Relaxed structures from a DFT study of an O vacancy near the interface of Al2O3 on GaN(0001)

They can include metastable forms and reference structures, such as a clean host or a free molecule. Learned potentials proposed many of the starting structures, and made any amorphous part.

A periodic cell (Al52Ga75H4N75O78), relaxed in HSE06:
284
Lattice="11.4785 0 0 -0.4415 11.47 0 -0.3313 -0.3754 23.6772" pbc="T T T"
N 0.795 10.095 0.032
N 8.757 2.457 0.128
N 2.546 4 0.076
N 10.966 4.792 0.098
N 7.877 5.503 0.058
N 6.545 0.176 0.235
N 0.343 1.689 0.195
N 4.753 6.272 0.172
N 6.964 8.553 0.153
N 3.907 9.373 0.18
N 1.692 7.068 0.252
N 10.051 7.836 0.298
N 9.154 10.882 0.294
Ga 5.164 1.484 0.668
Ga 2.163 2.195 0.699
Ga 7.375 3.743 0.677
Ga 2.545 10.636 0.729
Ga 10.491 3.022 0.762
Ga 4.32 4.479 0.755
Ga 1.231 5.244 0.78
Ga 9.596 6.003 0.796
Ga 6.563 6.75 0.772
Ga 3.486 7.581 0.813
Ga 0.349 8.365 0.827
Ga 5.671 9.831 0.819
Ga 10.967 11.339 0.793
Ga 8.308 0.733 0.855
Ga 8.687 9.078 0.888
N 5.188 1.449 2.663
N 2.118 2.208 2.672
N 10.51 2.981 2.72
N 7.401 3.734 2.68
N 4.312 4.497 2.717
N 1.235 5.268 2.732
N 6.534 6.793 2.735
N 2.544 10.632 2.701
N 10.956 11.381 2.74
N 8.291 0.698 2.783
N 9.621 6.02 2.753
N 3.442 7.571 2.754
N 0.359 8.338 2.767
N 8.725 9.094 2.812
N 5.65 9.862 2.76
Ga 3.436 0.943 3.339
Ga 5.644 3.221 3.33
Ga 6.51 0.192 3.364
Ga 0.357 1.704 3.353
Ga 8.734 2.491 3.366
Ga 2.552 3.984 3.354
Ga 10.951 4.756 3.38
Ga 7.848 5.506 3.354
Ga 4.766 6.281 3.355
Ga 1.677 7.049 3.384
Ga 10.064 7.808 3.383
Ga 6.957 8.575 3.402
Ga 3.87 9.366 3.365
Ga 0.8 10.12 3.395
Ga 9.182 10.889 3.394
N 6.516 0.189 5.318
N 3.426 0.944 5.303
N 0.349 1.7 5.315
N 8.741 2.477 5.327
N 5.643 3.23 5.295
N 2.541 3.99 5.318
N 10.946 4.755 5.337
N 7.85 5.523 5.31
N 4.759 6.296 5.312
N 1.666 7.048 5.337
N 10.065 7.814 5.336
N 6.965 8.595 5.347
N 3.866 9.364 5.321
N 0.787 10.113 5.343
N 9.185 10.888 5.345
Ga 5.186 1.455 5.948
Ga 7.406 3.745 5.945
Ga 4.315 4.506 5.922
Ga 6.531 6.801 5.944
Ga 3.432 7.574 5.946
Ga 11.392 -0.077 5.984
Ga 8.287 0.687 5.956
Ga 2.104 2.208 5.968
Ga 10.51 2.97 5.971
Ga 1.226 5.267 5.982
Ga 9.613 6.03 5.956
Ga 0.346 8.327 5.978
Ga 8.746 9.097 5.966
Ga 5.633 9.877 5.955
Ga 2.546 10.637 5.97
N -0.077 -0.085 7.944
N 8.285 0.675 7.914
N 5.171 1.461 7.904
N 2.093 2.21 7.935
N 10.515 2.961 7.936
N 7.407 3.748 7.899
N 4.31 4.52 7.872
N 9.607 6.029 7.907
N 6.538 6.822 7.89
N 3.425 7.582 7.9
N 0.347 8.321 7.934
N 8.763 9.098 7.918
N 5.628 9.89 7.906
N 2.533 10.64 7.924
N 1.216 5.267 7.956
Ga 8.733 2.461 8.526
Ga 5.631 3.247 8.502
Ga 2.568 3.989 8.538
Ga 7.843 5.538 8.544
Ga 4.767 6.309 8.485
Ga 6.976 8.625 8.506
Ga 3.861 9.371 8.537
Ga 6.506 0.208 8.554
Ga 3.415 0.942 8.578
Ga 0.343 1.679 8.618
Ga 10.902 4.759 8.572
Ga 1.675 7.064 8.569
Ga 10.064 7.795 8.575
Ga 0.788 10.092 8.601
Ga 9.191 10.886 8.566
N 5.623 3.268 10.443
N 4.781 6.33 10.411
N 6.986 8.679 10.438
N 6.468 0.257 10.518
N 8.729 2.465 10.462
N 2.597 3.987 10.506
N 10.87 4.759 10.546
N 7.812 5.543 10.503
N 10.067 7.764 10.527
N 3.849 9.386 10.482
N 9.211 10.897 10.513
N 3.384 0.949 10.551
N 0.335 1.651 10.624
N 1.695 7.039 10.554
N 0.803 10.034 10.565
Ga 7.396 3.736 11.033
Ga 1.215 5.228 11.003
Ga 5.13 1.538 11.133
Ga 10.459 2.948 11.13
Ga 4.369 4.578 11.08
Ga 6.516 6.881 11.059
Ga 3.485 7.594 11.084
Ga 8.772 9.117 11.081
Ga 5.628 9.918 11.068
Ga 8.279 0.683 11.159
Ga 2.09 2.24 11.194
Ga 0.335 8.253 11.239
Ga 2.535 10.623 11.201
Ga 9.527 6.035 11.275
Ga -0.517 11.279 11.283
H 8.304 0.641 12.695
O 1.135 5.008 12.831
O 6.602 7.39 12.818
O 4.728 2.063 12.949
O 7.32 3.389 12.863
O 4.751 4.798 12.942
O 3.875 7.506 12.884
O 9.079 8.975 12.905
O 5.34 9.948 12.889
O 10.39 3.005 13.047
O 1.883 2.453 13.102
O 9 6.138 13.114
O 0.242 7.887 13.14
O -0.234 10.717 13.068
O 2.585 10.888 13.09
Al 8.16 7.68 13.662
Al 5.679 3.41 13.767
Al 0.507 3.565 13.788
Al 5.328 8.328 13.812
Al 8.733 2.898 13.886
Al 3.991 6.089 13.933
Al 0.832 6.391 13.898
Al 4.169 10.762 13.971
Al 3.32 2.171 14.115
Al 10.571 9.221 14.05
Al 1.107 11.201 14.303
O 8.63 1.308 14.71
O -0.364 5.4 14.731
O 2.404 6.203 14.774
Al 9.338 5.745 14.92
O 6.971 8.596 14.858
O 5.477 0.472 14.957
O 4.15 3.498 15.02
O 5.107 6.832 15.036
O 4.243 9.335 14.994
O 0.367 0.853 15.086
O 9.596 7.643 15.089
O 3.029 0.772 15.196
O 6.697 2.961 15.21
O 9.015 4 15.183
O 0.718 9.692 15.229
O 9.449 10.239 15.199
Al 10.115 0.496 15.339
O 0.836 3.374 15.517
Al 7 1.131 15.557
O 7.521 5.899 15.659
Al 7.993 9.593 15.947
Al 6.513 7.289 16.128
Al 7.502 4.188 16.312
Al -0.104 4.754 16.45
Al 4.445 0.824 16.521
Al 2.345 6.398 16.547
O 7.239 11.056 16.516
Al 0.557 1.899 16.647
Al 4.016 9.072 16.682
Al 4.328 3.882 16.752
O 2.491 8.154 16.846
O 10.272 1.343 16.853
O 9.754 5.736 16.929
Al 0.974 9.192 16.89
O 0.748 6.144 17.022
Al 9.643 7.518 17.018
O 7.985 8.224 17.085
O 6.118 1.387 17.164
O 5.305 7.997 17.346
O 3.778 2.322 17.407
O 5.926 4.458 17.362
O 3.277 5.18 17.428
O 10.794 8.829 17.411
O 3.937 10.702 17.421
O -0.174 3.421 17.683
O 8.5 3.756 17.798
Al 7.149 0.34 18.045
Al 9.623 2.43 18.064
O 1.552 9.878 18.476
Al 9.111 5.299 18.674
O 8.485 1.149 18.76
O 9.726 7.159 18.968
Al 1.457 0.06 19.082
Al 5.062 7.654 19.071
Al 10.261 9.258 19.088
Al 3.495 2.371 19.174
Al 5.947 4.651 19.171
O 5.88 10.772 19.212
Al 4.052 10.631 19.32
O -0.664 10.969 19.301
O 2.163 3.62 19.37
Al 2.924 5.307 19.361
O 4.666 5.983 19.431
O 3.727 8.79 19.389
O 8.662 10.065 19.352
O 3.374 0.609 19.542
Al 0.297 3.401 19.465
O 1.689 6.633 19.486
O 10.55 2.112 19.608
O 10.677 4.897 19.602
Al 1.919 8.447 19.642
Al 9.829 0.443 19.697
O 4.945 3.277 19.732
O 7.567 5.204 19.703
Al -0.181 6.631 19.804
O 6.479 8.088 19.947
Al 7.084 9.683 19.869
O 0.1 8.48 20.061
O 1.555 -0.261 21.127
O 0.56 3.594 21.346
O 3.07 5.113 21.298
O 3.95 10.616 21.285
O 9.294 0.589 21.431
O 6.751 2.056 21.401
O 3.436 2.277 21.478
O 2.024 8.665 21.459
Al 3.136 0.441 21.649
Al 5.305 2.961 21.619
O 8.957 3.849 21.607
O 5.837 4.789 21.584
O 10.813 6.345 21.575
O 7.222 9.751 21.639
Al 7.624 5.136 21.654
O 8.031 6.926 21.732
O 4.817 7.644 21.744
O 10.026 9.26 21.748
Al 0.465 9.616 21.742
Al 8.371 2.12 21.915
Al 2.258 3.631 21.864
Al 10.612 4.534 21.856
Al 6.628 8.06 21.89
Al 4.487 5.894 21.983
Al 3.649 9.007 21.999
Al 9.643 7.528 22.148
Al 8.75 10.451 22.154
H 6.258 -0.222 22.894
H -0.004 1.293 22.853
H 1.347 6.727 22.912
N 3.099 0.522 23.636
N 5.269 2.872 23.665

A periodic cell (Al52Ga75H4N75O78), relaxed in HSE06:
284
Lattice="11.4785 0 0 -0.4415 11.47 0 -0.3313 -0.3754 23.6772" pbc="T T T"
N 2.554 4.002 0.05
N 7.888 5.513 0.047
N 3.463 0.926 0.051
N 8.773 2.47 0.135
N 10.98 4.793 0.131
N 6.97 8.575 0.135
N 3.902 9.393 0.148
N 6.56 0.191 0.236
N 0.36 1.692 0.233
N 4.757 6.291 0.166
N 0.811 10.077 0.178
N 1.693 7.069 0.259
N 10.059 7.837 0.298
N 9.179 10.906 0.283
Ga 5.192 1.502 0.703
Ga 2.172 2.21 0.736
Ga 7.388 3.756 0.684
Ga 4.325 4.491 0.745
Ga 10.507 3.015 0.786
Ga 1.254 5.245 0.795
Ga 9.599 6.013 0.809
Ga 6.572 6.768 0.761
Ga 3.488 7.601 0.808
Ga 5.669 9.843 0.806
Ga 2.567 10.65 0.787
Ga 10.98 11.35 0.849
Ga 8.323 0.738 0.857
Ga 0.348 8.345 0.882
Ga 8.697 9.099 0.876
N 5.204 1.456 2.683
N 2.123 2.214 2.699
N 10.514 2.981 2.736
N 7.407 3.738 2.678
N 4.317 4.499 2.707
N 1.244 5.265 2.74
N 6.541 6.795 2.723
N 3.445 7.575 2.748
N 5.653 9.863 2.749
N 2.559 10.632 2.741
N 8.299 0.698 2.784
N 9.623 6.02 2.758
N 0.358 8.324 2.805
N 8.729 9.097 2.803
N 10.958 11.382 2.781
Ga 5.652 3.229 3.34
Ga 6.519 0.188 3.371
Ga 3.447 0.948 3.358
Ga 0.362 1.707 3.38
Ga 8.736 2.491 3.376
Ga 2.562 3.986 3.372
Ga 10.955 4.757 3.391
Ga 7.848 5.508 3.361
Ga 4.772 6.284 3.351
Ga 1.687 7.043 3.401
Ga 10.057 7.806 3.402
Ga 6.961 8.576 3.398
Ga 3.883 9.361 3.383
Ga 0.806 10.113 3.415
Ga 9.181 10.886 3.412
N 6.519 0.179 5.319
N 3.428 0.936 5.313
N 0.348 1.693 5.331
N 8.738 2.47 5.331
N 5.645 3.226 5.298
N 2.544 3.984 5.327
N 10.944 4.75 5.343
N 7.847 5.516 5.314
N 4.761 6.289 5.306
N 1.67 7.037 5.346
N 10.057 7.805 5.348
N 6.964 8.585 5.343
N 3.872 9.351 5.33
N 0.786 10.101 5.355
N 9.179 10.877 5.356
Ga 4.319 4.501 5.93
Ga 11.389 -0.09 5.992
Ga 8.286 0.68 5.967
Ga 5.19 1.447 5.951
Ga 2.106 2.199 5.978
Ga 10.506 2.963 5.981
Ga 7.405 3.738 5.959
Ga 1.224 5.258 5.991
Ga 9.608 6.02 5.969
Ga 6.529 6.794 5.953
Ga 3.436 7.561 5.956
Ga 0.343 8.313 5.985
Ga 8.739 9.086 5.98
Ga 5.637 9.868 5.964
Ga 2.548 10.624 5.973
N -0.086 -0.11 7.942
N 8.282 0.663 7.918
N 5.17 1.445 7.895
N 2.089 2.189 7.935
N 10.506 2.945 7.937
N 7.401 3.734 7.91
N 4.31 4.504 7.872
N 9.595 6.01 7.917
N 6.531 6.807 7.899
N 3.422 7.562 7.904
N 0.338 8.297 7.935
N 8.75 9.078 7.926
N 5.626 9.877 7.909
N 2.529 10.617 7.916
N 1.207 5.25 7.958
Ga 8.726 2.446 8.541
Ga 5.622 3.224 8.513
Ga 2.565 3.971 8.53
Ga 4.761 6.289 8.498
Ga 6.964 8.609 8.525
Ga 3.858 9.354 8.536
Ga 6.501 0.197 8.563
Ga 3.419 0.917 8.57
Ga 0.333 1.656 8.612
Ga 10.893 4.74 8.577
Ga 7.832 5.522 8.565
Ga 1.669 7.046 8.572
Ga 10.055 7.777 8.582
Ga 0.783 10.069 8.596
Ga 9.181 10.867 8.57
N 5.606 3.237 10.446
N 4.766 6.302 10.424
N 6.464 0.249 10.512
N 3.388 0.903 10.522
N 8.722 2.446 10.476
N 2.589 3.962 10.483
N 10.857 4.732 10.548
N 7.794 5.523 10.529
N 10.05 7.739 10.532
N 6.96 8.659 10.458
N 3.841 9.363 10.472
N 9.192 10.865 10.512
N 0.316 1.611 10.599
N 1.687 7.012 10.553
N 0.792 9.995 10.55
Ga 1.209 5.197 10.986
Ga 2.098 2.19 11.139
Ga 10.46 2.914 11.135
Ga 7.372 3.706 11.05
Ga 4.354 4.541 11.08
Ga 6.493 6.864 11.083
Ga 3.475 7.58 11.078
Ga 8.75 9.09 11.09
Ga 5.607 9.925 11.079
Ga 8.267 0.66 11.165
Ga 5.112 1.509 11.18
Ga 0.32 8.217 11.243
Ga 2.52 10.59 11.19
Ga 9.519 6.01 11.282
Ga -0.531 11.236 11.261
H 8.318 0.599 12.701
O 1.099 4.969 12.809
O 7.277 3.325 12.866
O 4.744 4.748 12.944
O 6.544 7.375 12.853
O 3.878 7.53 12.881
O 9.028 8.916 12.912
O 5.277 10.042 12.885
O 4.692 1.936 12.978
O 1.846 2.4 12.961
O -0.284 10.586 13.026
O 10.391 2.982 13.071
O 9.01 6.105 13.141
O 0.191 7.767 13.126
O 2.509 10.8 13.073
Al 0.55 3.509 13.746
Al 8.107 7.638 13.682
Al 5.592 3.281 13.776
Al 5.272 8.437 13.812
Al 8.709 2.905 13.875
Al 4.057 6.094 13.889
Al 0.85 6.32 13.902
Al 4.095 10.956 13.99
Al 10.515 9.128 14.055
Al 1.063 11.001 14.236
Al 2.939 2.299 14.378
O 8.639 1.323 14.713
O 2.452 6.137 14.708
O -0.254 5.215 14.83
Al 9.369 5.734 14.927
O 6.932 8.633 14.854
O 5.564 0.484 15.031
O 0.406 0.727 15.018
O 4.152 3.477 15.049
O 4.243 9.459 14.982
O 5.044 6.88 15.089
O 9.571 7.621 15.095
O 3.134 0.679 15.172
O 6.673 2.971 15.227
O 8.94 4.038 15.152
O 0.647 9.488 15.168
O 9.416 10.252 15.175
Al 10.145 0.506 15.285
O 1.438 3.052 15.257
Al 7.044 1.177 15.598
O 7.503 5.962 15.725
Al 7.951 9.652 15.921
Al 6.468 7.349 16.143
Al 7.448 4.228 16.28
Al 2.514 6.49 16.434
Al 4.516 0.866 16.527
Al 0.716 1.898 16.506
Al -0.078 5.137 16.623
O 7.277 11.113 16.568
O 10.367 1.553 16.692
Al 4.078 9.188 16.666
Al 4.298 3.892 16.766
O 0.78 6.682 16.752
O 2.664 8.183 16.781
Al 0.91 8.768 16.771
O 9.78 5.805 16.899
Al 9.508 7.575 17.08
O 7.904 8.315 17.095
O 6.169 1.46 17.226
O 3.793 2.331 17.449
O 5.891 4.481 17.379
O 3.188 5.19 17.407
O 5.312 8.081 17.381
O 10.676 8.867 17.37
O 0.206 3.619 17.466
O 3.992 10.771 17.482
O 8.525 3.809 17.749
Al 9.593 2.447 17.957
Al 7.174 0.385 18.088
O 1.457 9.756 18.286
Al 1.56 0.089 18.444
O 8.578 1.167 18.725
Al 9.07 5.317 18.681
O 9.593 7.085 18.943
Al 10.438 9.495 19.002
Al 5.043 7.722 19.096
O -0.032 -0.301 19.218
Al 3.521 2.357 19.236
Al 5.927 4.671 19.185
Al 0.362 3.525 19.345
O 5.935 10.809 19.267
O 3.182 0.573 19.426
O 10.646 2.232 19.4
O 2.21 3.626 19.39
O 10.734 4.952 19.402
Al 2.913 5.351 19.359
O 4.651 6.023 19.402
O 1.643 6.644 19.422
O 8.816 10.161 19.412
Al 4.054 10.685 19.364
O 3.688 8.848 19.453
Al 1.847 8.481 19.614
Al 9.969 0.56 19.688
O 7.553 5.179 19.715
O 4.974 3.268 19.763
Al -0.275 6.677 19.776
Al 7.199 9.707 19.84
O 6.492 8.146 19.941
O 0.033 8.463 19.955
O 0.553 3.664 21.286
O 3.07 5.146 21.285
O 3.888 10.701 21.285
O 9.407 0.672 21.412
O 6.795 2.078 21.4
O 3.422 2.256 21.434
O 1.953 8.708 21.442
O 1.446 -0.173 21.54
O 10.765 6.32 21.532
Al 5.342 2.972 21.635
O 8.995 3.872 21.59
O 5.836 4.818 21.582
O 7.32 9.775 21.616
Al 7.633 5.16 21.658
O 8.037 6.953 21.724
O 4.81 7.682 21.717
Al 3.042 0.462 21.785
Al 2.251 3.646 21.826
O 10.118 9.285 21.812
Al 8.409 2.15 21.932
Al 10.632 4.535 21.927
Al 6.643 8.106 21.873
Al 0.485 9.698 21.947
Al 4.488 5.926 21.983
Al 3.61 9.042 21.951
Al 9.654 7.551 22.147
Al 8.835 10.504 22.134
H 6.267 -0.19 22.894
H 0.049 1.244 22.892
H 1.335 6.734 22.919
N 5.282 2.884 23.657
